Relaxed structures: Fm-3m Au(111) on R-3 CaPtF6(11-20)

6 cells of Au(111) on 1 of CaPtF6(11-20), with [10-1] along [1-10-1]; the film is strained by +0.6% and −1.1% in the plane and +0.3% along its normal. The learned potential PET-MAD placed the film on the substrate, for up to three pairs of terminations. DFT then relaxed up to 6 Å on each side of the interface, with the rest of the substrate held and the rest of the film rigid, and the same atoms of each slab alone.

The interface (30 Au, 8 Ca, 48 F and 8 Pt atoms), relaxed in r2SCAN+rVV10:
94
Lattice="5.7775 0 0 1.3326 7.5686 0 0 0 46.08" pbc="T T F"
F 3.405 6.731 6.799
F 3.165 1.841 7.407
F 5.996 7.046 7.564
Pt 2.979 0.059 8.227
Ca 3.573 3.832 8.432
F 1.262 0.657 8.988
F 5.606 3.251 9.055
F 4.121 5.902 9.1
F 3.931 0.885 9.74
F 1.2 5.446 9.878
F 2.401 3.14 10.134
Ca 5.769 0.011 10.684
Pt 0.673 3.782 10.742
F 4.716 4.403 11.354
F 5.985 2.096 11.566
F 3.25 6.915 11.703
F 3.196 1.724 12.42
F 1.544 4.359 12.363
F 5.927 6.95 12.547
Pt 2.889 0 13.255
Ca 3.555 3.784 13.255
F 1.184 0.619 13.963
F 3.888 5.852 14.111
F 5.489 3.125 14.225
F 3.843 0.659 14.819
F 1 5.501 14.933
F 2.371 3.166 15.081
Ca 0 0 15.789
Pt 0.666 3.784 15.789
F 4.739 4.403 16.497
F 6.11 2.067 16.645
F 3.267 6.909 16.759
F 1.621 4.444 17.353
F 3.222 1.717 17.467
F 5.927 6.95 17.615
Pt 2.889 0 18.323
Ca 3.555 3.784 18.323
F 1.184 0.619 19.031
F 3.888 5.852 19.178
F 5.489 3.125 19.293
F 3.843 0.659 19.887
F 1 5.501 20.001
F 2.371 3.166 20.148
Ca 0 0 20.857
Pt 0.666 3.784 20.857
F 4.747 4.362 21.597
F 3.364 6.857 21.569
F 0.376 2.07 21.684
F 1.65 4.366 22.423
F 3.637 1.376 22.466
F 6.028 6.575 22.863
Ca 3.555 3.47 23.314
Pt 4.185 7.298 23.267
F 1.063 0.498 23.612
F 3.316 5.664 24.154
F 5.295 2.963 24.549
F 2.255 2.644 24.865
F 3.671 0.107 24.997
Ca 1.3 6.766 25.026
F 0.965 4.805 25.94
Pt 0.74 2.872 26.088
F 0.509 0.946 26.302
F 5.049 3.139 27.297
F 1.981 2.811 27.551
Au 1.212 6.714 29.602
Au 4.116 6.729 29.596
Au 1.293 1.604 29.729
Au 4.192 1.646 29.683
Au 5.577 4.237 29.695
Au 2.707 4.253 29.703
Au 2.766 2.534 32.042
Au 5.651 2.53 32.048
Au 4.24 0 32.054
Au 1.268 5.055 32.06
Au 4.163 5.062 32.069
Au 2.685 7.562 32.062
Au 2.803 0.86 34.413
Au 5.692 0.86 34.413
Au 1.321 3.383 34.413
Au 4.21 3.383 34.413
Au 2.728 5.905 34.413
Au 5.617 5.905 34.413
Au 1.349 1.707 36.792
Au 4.238 1.707 36.792
Au 2.756 4.23 36.792
Au 5.645 4.23 36.792
Au 1.275 6.753 36.792
Au 4.164 6.753 36.792
Au 1.376 0.025 39.23
Au 4.264 0.025 39.23
Au 2.783 2.548 39.23
Au 5.671 2.548 39.23
Au 1.301 5.071 39.23
Au 4.19 5.071 39.23

The slab of R-3 CaPtF6(11-20) alone (8 Ca, 48 F and 8 Pt atoms), relaxed in r2SCAN+rVV10:
64
Lattice="5.7775 0 0 1.3326 7.5686 0 0 0 33.6" pbc="T T F"
F 3.405 6.731 6.502
F 3.165 1.841 7.11
F 5.996 7.046 7.267
Pt 2.979 0.059 7.93
Ca 3.573 3.832 8.135
F 1.262 0.657 8.691
F 5.606 3.251 8.758
F 4.121 5.902 8.803
F 3.931 0.885 9.443
F 1.2 5.446 9.581
F 2.401 3.14 9.837
Ca 5.769 0.011 10.387
Pt 0.673 3.782 10.445
F 4.716 4.403 11.058
F 5.985 2.096 11.269
F 3.25 6.915 11.406
F 3.196 1.724 12.123
F 1.544 4.359 12.066
F 5.927 6.95 12.25
Pt 2.889 0 12.958
Ca 3.555 3.784 12.958
F 1.184 0.619 13.667
F 3.888 5.852 13.814
F 5.489 3.125 13.928
F 3.843 0.659 14.522
F 1 5.501 14.636
F 2.371 3.166 14.784
Ca 0 0 15.492
Pt 0.666 3.784 15.492
F 4.739 4.403 16.2
F 6.11 2.067 16.348
F 3.267 6.909 16.462
F 1.621 4.444 17.056
F 3.222 1.717 17.17
F 5.927 6.95 17.318
Pt 2.889 0 18.026
Ca 3.555 3.784 18.026
F 1.184 0.619 18.734
F 3.888 5.852 18.882
F 5.489 3.125 18.996
F 3.843 0.659 19.59
F 1 5.501 19.704
F 2.371 3.166 19.852
Ca 0 0 20.56
Pt 0.666 3.784 20.56
F 0.403 2.038 21.327
F 3.392 6.981 21.333
F 4.763 4.359 21.367
F 1.675 4.398 22.104
F 3.423 1.627 22.194
F 6.002 6.893 22.555
Pt 4.204 7.532 22.992
Ca 3.534 3.697 23.278
F 1.128 0.632 23.431
F 5.438 2.664 23.739
F 3.513 5.925 23.872
F 6.542 5.135 24.62
F 3.66 0.432 24.711
F 2.226 2.777 24.843
Ca 1.281 7.233 25.008
Pt 6.226 3.375 25.391
F 4.434 3.987 25.726
F 5.941 1.586 26.13
F 1.176 4.123 26.985

The strained slab of Fm-3m Au(111) alone (30 Au atoms), relaxed in r2SCAN+rVV10:
30
Lattice="5.7775 0 0 1.3326 7.5686 0 0 0 23.04" pbc="T T F"
Au 1.289 1.697 6.771
Au 4.178 1.696 6.771
Au 2.696 4.22 6.771
Au 5.585 4.219 6.771
Au 1.215 6.743 6.771
Au 4.104 6.742 6.771
Au 1.337 0.015 9.167
Au 4.226 0.015 9.167
Au 2.744 2.538 9.167
Au 5.633 2.538 9.167
Au 1.262 5.061 9.166
Au 4.151 5.061 9.167
Au 2.78 0.868 11.526
Au 5.669 0.868 11.526
Au 1.298 3.39 11.526
Au 4.187 3.39 11.526
Au 2.705 5.913 11.526
Au 5.594 5.913 11.526
Au 1.327 1.715 13.906
Au 4.215 1.715 13.906
Au 2.734 4.238 13.906
Au 5.623 4.238 13.906
Au 1.252 6.761 13.906
Au 4.141 6.761 13.906
Au 1.353 0.033 16.343
Au 4.242 0.033 16.343
Au 2.76 2.556 16.343
Au 5.649 2.556 16.343
Au 1.278 5.079 16.343
Au 4.167 5.079 16.343
